Relaxed structures from a DFT study of Si substituting for Ni at the coincidence interface of Si-terminated NiSi2(111) with Ti-terminated TiN(111)

They can include metastable forms and reference structures, such as a clean host or a free molecule. Learned potentials proposed many of the starting structures, and made any amorphous part.

A slab (N36Ni34Si71Ti48, net moment 7.3 μB), relaxed in r2SCAN with the first 45 atoms held:
189
Lattice="9.52 3.2978 0 -7.616 6.5957 0 0 0 36.29" pbc="T T F"
N 3.157 1.159 12.534
N 0.295 1.735 12.628
N 5.086 3.35 12.628
N -3.527 4.989 12.628
N -2.555 2.259 12.672
N 7.907 2.807 12.701
N 2.234 3.922 12.666
N -0.645 4.449 12.701
N -6.39 5.574 12.666
N 4.113 6.116 12.701
N 1.253 6.656 12.745
N -1.605 7.173 12.666
Ti 4.711 1.685 13.67
Ti 1.925 2.243 13.67
Ti -4.781 6.147 13.67
Ti -0.062 0.108 13.814
Ti 3.856 4.473 13.814
Ti -1.939 5.492 13.814
Ti -0.971 2.774 13.925
Ti -3.793 3.373 13.925
Ti 6.619 3.927 13.925
Ti 0.979 4.978 13.91
Ti 2.844 7.257 13.91
Ti -0.063 7.733 13.91
Si 1.121 2.339 15.942
Si 5.196 2.333 15.942
Si -4.462 5.402 15.942
Si 2.997 5.608 15.928
Si -0.526 5.669 15.928
Si 1.288 8.69 15.928
Si -2.555 2.259 15.977
Ni 3.157 1.159 16.403
Ni -0.691 1.114 16.601
Ni -2.496 4.445 16.601
Ni 5.042 4.515 16.601
Ni 1.219 4.474 16.86
Ni 3.159 7.717 16.86
Ni -0.619 7.776 16.86
Si -0.662 3.339 17.449
Si 3.169 3.348 17.356
Si 6.954 3.377 17.449
Si -6.36 6.671 17.356
Si -2.569 6.651 17.356
Si 5.083 6.656 17.449
Si 1.253 6.656 17.575
Ti -0.021 0.061 6.503
Ti 4.747 1.713 6.5
Ti 1.883 2.263 6.5
Ti -0.972 2.81 6.503
Ti -3.824 3.358 6.503
Ti 6.648 3.912 6.503
Ti 3.792 4.463 6.503
Ti 0.933 5.01 6.506
Ti -1.918 5.556 6.503
Ti -4.777 6.104 6.5
Ti 2.839 7.205 6.506
Ti -0.015 7.758 6.506
N 1.566 0.61 7.652
N -1.29 1.159 7.663
N 6.33 2.258 7.66
N 3.475 2.813 7.652
N 0.62 3.36 7.66
N -2.235 3.907 7.663
N -5.096 4.46 7.66
N 5.378 5.012 7.663
N 2.523 5.563 7.663
N -0.33 6.104 7.663
N -3.187 6.654 7.652
N 1.565 8.304 7.662
Ti 3.157 1.16 8.859
Ti 0.298 1.714 8.882
Ti -2.555 2.26 8.896
Ti 7.915 2.807 8.893
Ti 5.065 3.36 8.882
Ti 2.208 3.915 8.882
Ti -0.648 4.458 8.893
Ti -3.509 5.004 8.882
Ti -6.371 5.558 8.882
Ti 4.107 6.11 8.893
Ti 1.253 6.657 8.902
Ti -1.6 7.2 8.882
N 4.754 1.711 10.138
N 1.881 2.268 10.137
N -4.781 6.097 10.137
N -0.037 0.054 10.159
N -0.97 2.807 10.169
N -3.822 3.359 10.169
N 6.646 3.911 10.169
N 3.795 4.479 10.159
N 0.943 5.014 10.172
N -1.904 5.543 10.159
N 2.83 7.209 10.172
N -0.015 7.746 10.172
Ti 1.558 0.603 11.382
Ti 6.358 2.26 11.44
Ti 3.474 2.821 11.381
Ti 0.604 3.382 11.44
Ti -5.107 4.433 11.44
Ti -3.178 6.649 11.381
Ti -1.287 1.156 11.452
Ti -2.234 3.909 11.452
Ti 5.375 5.01 11.452
Ti 2.515 5.564 11.475
Ti -0.324 6.109 11.475
Ti 1.567 8.295 11.475
Si 3.158 1.159 18.837
Si -0.654 1.152 18.947
Si -2.546 4.459 18.945
Si 5.057 4.463 18.944
Si 1.251 4.465 19.094
Si 3.152 7.749 19.095
Si -0.642 7.751 19.094
Ni 3.187 3.334 19.735
Ni -2.59 6.642 19.739
Ni -6.356 6.693 19.739
Ni -0.675 3.334 19.786
Ni 6.954 3.387 19.785
Ni 5.095 6.646 19.785
Ni 1.254 6.653 19.905
Si 5.062 2.244 20.543
Si 1.265 2.268 20.538
Si -4.471 5.559 20.539
Si -2.554 2.255 20.595
Si -0.677 5.544 20.559
Si 3.182 5.538 20.56
Si 1.256 8.881 20.555
Si -0.662 3.345 22.116
Si 3.172 3.346 22.083
Si 6.958 3.369 22.115
Si -6.357 6.674 22.086
Si -2.571 6.65 22.087
Si 5.082 6.652 22.116
Si 1.255 6.652 22.181
Ni 5.062 2.248 22.882
Ni -2.553 2.251 22.931
Ni 1.259 2.274 22.871
Ni -0.674 5.546 22.889
Ni 3.182 5.543 22.888
Ni -4.47 5.555 22.872
Ni 1.254 8.875 22.878
Si -0.637 1.165 23.681
Si 3.147 1.156 23.664
Si 5.066 4.442 23.69
Si -2.571 4.453 23.68
Si 1.254 4.464 23.663
Si -0.653 7.754 23.662
Si 3.153 7.759 23.663
Si 1.251 2.261 25.212
Si 5.054 2.253 25.223
Si -4.462 5.557 25.214
Si -0.661 5.552 25.229
Si 3.164 5.553 25.229
Si 1.253 8.858 25.219
Si -2.553 2.252 25.251
Ni -0.634 1.151 26.001
Ni 3.14 1.154 25.983
Ni 5.06 4.446 26.015
Ni -2.56 4.451 25.997
Ni 1.254 4.466 25.979
Ni -0.66 7.754 25.978
Ni 3.158 7.763 25.983
Si -0.651 3.358 26.776
Si 3.151 3.352 26.782
Si 6.97 3.356 26.784
Si -2.561 6.655 26.772
Si 1.248 6.657 26.771
Si 5.053 6.651 26.784
Si -6.363 6.65 26.927
Si 3.072 1.104 28.347
Si 3.154 7.841 28.346
Si -0.567 1.108 28.357
Si -2.537 4.423 28.38
Si 5.059 4.447 28.386
Si 1.264 4.485 28.372
Si -0.688 7.745 28.37
Ni -0.6 3.324 29.059
Ni 3.143 3.314 29.067
Ni 7.001 3.361 29.068
Ni -2.61 6.621 29.055
Ni 1.25 6.712 29.055
Ni 5.03 6.673 29.068
Si 1.256 2.06 29.801
Si 5.083 2.243 29.781
Si -2.56 2.28 29.781
Si 3.129 5.534 29.779
Si -4.629 5.641 29.795
Si -0.653 5.554 29.801
Si 1.418 8.95 29.797
Si -6.361 6.646 31.147

A slab (N36Ni34Si71Ti48, net moment 7.3 μB), relaxed in r2SCAN with the first 45 atoms held:
189
Lattice="9.52 3.2978 0 -7.616 6.5957 0 0 0 36.29" pbc="T T F"
N 3.157 1.159 12.534
N 0.295 1.735 12.628
N 5.086 3.35 12.628
N -3.527 4.989 12.628
N -2.555 2.259 12.672
N 7.907 2.807 12.701
N 2.234 3.922 12.666
N -0.645 4.449 12.701
N -6.39 5.574 12.666
N 4.113 6.116 12.701
N 1.253 6.656 12.745
N -1.605 7.173 12.666
Ti 4.711 1.685 13.67
Ti 1.925 2.243 13.67
Ti -4.781 6.147 13.67
Ti -0.062 0.108 13.814
Ti 3.856 4.473 13.814
Ti -1.939 5.492 13.814
Ti -0.971 2.774 13.925
Ti -3.793 3.373 13.925
Ti 6.619 3.927 13.925
Ti 0.979 4.978 13.91
Ti 2.844 7.257 13.91
Ti -0.063 7.733 13.91
Si 1.121 2.339 15.942
Si 5.196 2.333 15.942
Si -4.462 5.402 15.942
Si 2.997 5.608 15.928
Si -0.526 5.669 15.928
Si 1.288 8.69 15.928
Si -2.555 2.259 15.977
Ni 3.157 1.159 16.403
Ni -0.691 1.114 16.601
Ni -2.496 4.445 16.601
Ni 5.042 4.515 16.601
Ni 1.219 4.474 16.86
Ni 3.159 7.717 16.86
Ni -0.619 7.776 16.86
Si -0.662 3.339 17.449
Si 3.169 3.348 17.356
Si 6.954 3.377 17.449
Si -6.36 6.671 17.356
Si -2.569 6.651 17.356
Si 5.083 6.656 17.449
Si 1.253 6.656 17.575
Ti -0.021 0.061 6.503
Ti 4.747 1.714 6.5
Ti 1.883 2.263 6.5
Ti -0.972 2.811 6.503
Ti -3.824 3.358 6.503
Ti 6.648 3.913 6.503
Ti 3.792 4.463 6.503
Ti 0.933 5.01 6.506
Ti -1.918 5.556 6.503
Ti -4.777 6.104 6.5
Ti 2.839 7.205 6.506
Ti -0.015 7.758 6.506
N 1.566 0.61 7.652
N -1.29 1.159 7.664
N 6.33 2.258 7.66
N 3.475 2.813 7.652
N 0.62 3.36 7.66
N -2.235 3.907 7.663
N -5.096 4.46 7.66
N 5.378 5.012 7.664
N 2.523 5.563 7.663
N -0.33 6.104 7.663
N -3.188 6.654 7.652
N 1.565 8.304 7.663
Ti 3.156 1.161 8.859
Ti 0.298 1.714 8.882
Ti -2.555 2.26 8.896
Ti 7.915 2.807 8.893
Ti 5.065 3.36 8.882
Ti 2.208 3.915 8.882
Ti -0.648 4.458 8.893
Ti -3.509 5.004 8.882
Ti -6.371 5.558 8.882
Ti 4.107 6.11 8.893
Ti 1.253 6.657 8.902
Ti -1.6 7.2 8.882
N 4.754 1.711 10.138
N 1.881 2.268 10.137
N -4.781 6.097 10.137
N -0.037 0.054 10.159
N -0.97 2.807 10.169
N -3.822 3.359 10.169
N 6.646 3.911 10.169
N 3.795 4.479 10.16
N 0.943 5.014 10.172
N -1.904 5.544 10.159
N 2.83 7.21 10.172
N -0.015 7.746 10.172
Ti 1.558 0.603 11.382
Ti 6.358 2.259 11.441
Ti 3.474 2.821 11.381
Ti 0.604 3.382 11.44
Ti -5.107 4.433 11.44
Ti -3.178 6.649 11.381
Ti -1.287 1.156 11.452
Ti -2.234 3.909 11.452
Ti 5.375 5.01 11.452
Ti 2.515 5.564 11.475
Ti -0.324 6.109 11.475
Ti 1.567 8.294 11.475
Si 3.159 1.159 18.836
Si -0.653 1.154 18.946
Si -2.547 4.459 18.945
Si 5.057 4.465 18.946
Si 1.253 4.467 19.093
Si -0.641 7.752 19.095
Si 3.151 7.753 19.094
Ni 3.186 3.332 19.735
Ni -2.59 6.641 19.738
Ni -6.355 6.696 19.739
Ni -0.673 3.337 19.785
Ni 6.957 3.39 19.787
Ni 5.091 6.65 19.786
Ni 1.256 6.655 19.904
Si 5.064 2.243 20.538
Si 1.263 2.27 20.544
Si -4.472 5.562 20.544
Si -2.554 2.261 20.59
Si -0.675 5.546 20.56
Si 3.181 5.536 20.559
Si 1.259 8.883 20.556
Si 3.172 3.343 22.083
Si -0.66 3.351 22.115
Si 6.961 3.375 22.117
Si -2.572 6.648 22.086
Si -6.355 6.681 22.087
Si 5.077 6.657 22.116
Si 1.259 6.657 22.18
Ni 5.066 2.245 22.871
Ni -2.556 2.265 22.919
Ni 1.254 2.277 22.883
Ni 3.18 5.535 22.888
Ni -4.472 5.558 22.882
Ni -0.668 5.554 22.89
Ni 1.261 8.881 22.88
Si -0.651 1.173 23.682
Si 3.151 1.164 23.662
Si 5.073 4.44 23.682
Si -2.567 4.464 23.681
Si 1.252 4.465 23.674
Si 3.154 7.75 23.662
Si -0.646 7.764 23.665
Si -2.559 2.264 25.239
Si 1.247 2.265 25.224
Si 5.061 2.255 25.212
Si 3.166 5.548 25.229
Si -4.463 5.561 25.223
Si -0.658 5.564 25.23
Si 1.256 8.869 25.221
Ni -0.661 1.165 26.001
Ni 3.145 1.164 25.978
Ni 5.072 4.44 26.001
Ni -2.559 4.473 25.996
Ni 1.25 4.465 26
Ni 3.159 7.747 25.978
Ni -0.645 7.773 25.985
Si -0.655 3.364 26.785
Si 3.155 3.361 26.783
Si -6.366 6.655 26.772
Si -2.559 6.666 26.774
Si 1.248 6.662 26.781
Si 5.06 6.653 26.775
Si 6.968 3.361 26.929
Si -0.652 7.851 28.348
Si -0.732 1.112 28.357
Si 3.119 1.155 28.37
Si 5.142 4.409 28.357
Si -2.546 4.495 28.38
Si 1.25 4.458 28.38
Si 3.178 7.726 28.371
Ni -0.663 3.326 29.07
Ni 3.187 3.368 29.068
Ni -6.416 6.623 29.055
Ni 5.111 6.626 29.058
Ni -2.557 6.723 29.057
Ni 1.224 6.683 29.067
Si 1.274 2.247 29.78
Si 5.223 2.363 29.8
Si 6.968 5.37 29.799
Si -0.676 5.545 29.779
Si -4.46 5.558 29.804
Si 3.151 5.584 29.778
Si 1.083 8.946 29.799
Si 6.965 3.363 31.146

A slab (N36Ni35Si70Ti48, net moment 7.3 μB), relaxed in r2SCAN with the first 45 atoms held:
189
Lattice="9.52 3.2978 0 -7.616 6.5957 0 0 0 36.29" pbc="T T F"
N 3.157 1.159 12.534
N 0.295 1.735 12.628
N 5.086 3.35 12.628
N -3.527 4.989 12.628
N -2.555 2.259 12.672
N 7.907 2.807 12.701
N 2.234 3.922 12.666
N -0.645 4.449 12.701
N -6.39 5.574 12.666
N 4.113 6.116 12.701
N 1.253 6.656 12.745
N -1.605 7.173 12.666
Ti 4.711 1.685 13.67
Ti 1.925 2.243 13.67
Ti -4.781 6.147 13.67
Ti -0.062 0.108 13.814
Ti 3.856 4.473 13.814
Ti -1.939 5.492 13.814
Ti -0.971 2.774 13.925
Ti -3.793 3.373 13.925
Ti 6.619 3.927 13.925
Ti 0.979 4.978 13.91
Ti 2.844 7.257 13.91
Ti -0.063 7.733 13.91
Si 1.121 2.339 15.942
Si 5.196 2.333 15.942
Si -4.462 5.402 15.942
Si 2.997 5.608 15.928
Si -0.526 5.669 15.928
Si 1.288 8.69 15.928
Si -2.555 2.259 15.977
Ni 3.157 1.159 16.403
Ni -0.691 1.114 16.601
Ni -2.496 4.445 16.601
Ni 5.042 4.515 16.601
Ni 1.219 4.474 16.86
Ni 3.159 7.717 16.86
Ni -0.619 7.776 16.86
Si -0.662 3.339 17.449
Si 3.169 3.348 17.356
Si 6.954 3.377 17.449
Si -6.36 6.671 17.356
Si -2.569 6.651 17.356
Si 5.083 6.656 17.449
Si 1.253 6.656 17.575
Ti -0.021 0.061 6.503
Ti 4.747 1.713 6.5
Ti 1.883 2.263 6.5
Ti -0.972 2.81 6.503
Ti -3.823 3.357 6.503
Ti 6.648 3.912 6.503
Ti 3.792 4.463 6.503
Ti 0.934 5.01 6.506
Ti -1.918 5.555 6.503
Ti -4.777 6.103 6.5
Ti 2.839 7.205 6.506
Ti -0.015 7.757 6.506
N 1.566 0.61 7.652
N -1.29 1.159 7.663
N 6.33 2.257 7.66
N 3.475 2.813 7.652
N 0.62 3.359 7.66
N -2.235 3.906 7.663
N -5.096 4.459 7.659
N 5.378 5.011 7.663
N 2.523 5.562 7.662
N -0.33 6.104 7.662
N -3.187 6.653 7.652
N 1.565 8.303 7.662
Ti 3.157 1.16 8.858
Ti 0.298 1.713 8.882
Ti -2.555 2.259 8.896
Ti 7.915 2.806 8.893
Ti 5.065 3.359 8.881
Ti 2.208 3.915 8.882
Ti -0.648 4.458 8.893
Ti -3.509 5.003 8.881
Ti -6.371 5.557 8.882
Ti 4.107 6.11 8.893
Ti 1.253 6.656 8.902
Ti -1.599 7.2 8.882
N 4.754 1.711 10.137
N 1.881 2.267 10.137
N -4.78 6.097 10.137
N -0.037 0.054 10.159
N -0.97 2.806 10.169
N -3.822 3.358 10.169
N 6.646 3.91 10.169
N 3.795 4.479 10.159
N 0.943 5.013 10.172
N -1.904 5.543 10.159
N 2.83 7.209 10.172
N -0.015 7.746 10.172
Ti 1.559 0.603 11.381
Ti 6.358 2.259 11.44
Ti 3.474 2.821 11.381
Ti 0.604 3.381 11.44
Ti -5.107 4.433 11.44
Ti -3.178 6.649 11.381
Ti -1.287 1.156 11.452
Ti -2.234 3.908 11.452
Ti 5.375 5.01 11.452
Ti 2.515 5.564 11.475
Ti -0.323 6.109 11.475
Ti 1.567 8.294 11.475
Si 3.155 1.161 18.834
Si -0.656 1.154 18.944
Si -2.546 4.46 18.945
Si 5.053 4.463 18.946
Si 1.253 4.468 19.096
Si -0.642 7.752 19.093
Si 3.153 7.752 19.095
Ni 3.183 3.331 19.749
Ni -2.594 6.646 19.737
Ni -6.358 6.697 19.737
Ni -0.673 3.337 19.788
Ni 6.954 3.386 19.782
Ni 5.095 6.649 19.787
Ni 1.256 6.659 19.907
Si 5.063 2.245 20.548
Si -4.475 5.564 20.54
Si -2.553 2.254 20.59
Si 1.26 2.267 20.555
Si -0.679 5.549 20.555
Si 3.181 5.539 20.562
Si 1.256 8.886 20.562
Si 3.166 3.339 22.098
Si -0.66 3.351 22.115
Si 6.96 3.367 22.108
Si -6.358 6.679 22.083
Si -2.578 6.656 22.082
Si 5.082 6.651 22.114
Si 1.26 6.656 22.183
Ni -2.549 2.247 22.918
Ni 5.068 2.249 22.892
Ni 1.244 2.265 22.907
Ni 3.188 5.537 22.894
Ni -4.476 5.557 22.873
Ni -0.679 5.564 22.88
Ni 1.259 8.881 22.892
Si -0.652 1.164 23.713
Si 3.154 1.159 23.671
Si 5.075 4.439 23.697
Si -2.571 4.452 23.656
Si 1.243 4.47 23.653
Si -0.647 7.766 23.678
Si 3.156 7.752 23.664
Si -2.551 2.245 25.231
Si 1.24 2.255 25.25
Si 5.061 2.256 25.235
Si 3.169 5.542 25.232
Si -4.464 5.564 25.21
Si -0.669 5.574 25.215
Si 1.263 8.867 25.229
Ni 3.155 1.162 25.989
Ni 5.078 4.448 26.039
Ni -2.567 4.451 25.951
Ni 1.233 4.477 25.957
Ni 3.165 7.745 25.976
Ni -0.637 7.772 26.015
Ni -0.664 1.149 26.073
Si -0.664 3.374 26.765
Si 3.13 3.362 26.765
Si -6.336 6.649 26.789
Si -2.563 6.646 26.754
Si 5.061 6.648 26.773
Si 1.253 6.66 26.774
Si 6.948 3.345 26.864
Si -2.563 4.432 28.297
Si 1.19 4.484 28.33
Si 3.186 7.73 28.332
Si -0.726 1.095 28.448
Si 5.039 4.422 28.445
Si -0.689 7.777 28.432
Si 3.196 1.195 28.451
Ni -0.676 3.326 29.047
Ni 3.032 3.423 28.997
Ni -2.565 6.546 28.99
Ni -6.373 6.625 29.056
Ni 5.075 6.623 29.059
Ni 1.229 6.698 29.055
Ni 5.189 2.341 29.27
Si -0.676 5.533 29.75
Si 1.246 2.244 29.773
Si -4.457 5.543 29.76
Si 3.119 5.567 29.757
Si -2.56 2.417 29.948
Si 6.965 3.376 29.928
Si 1.375 8.799 29.929
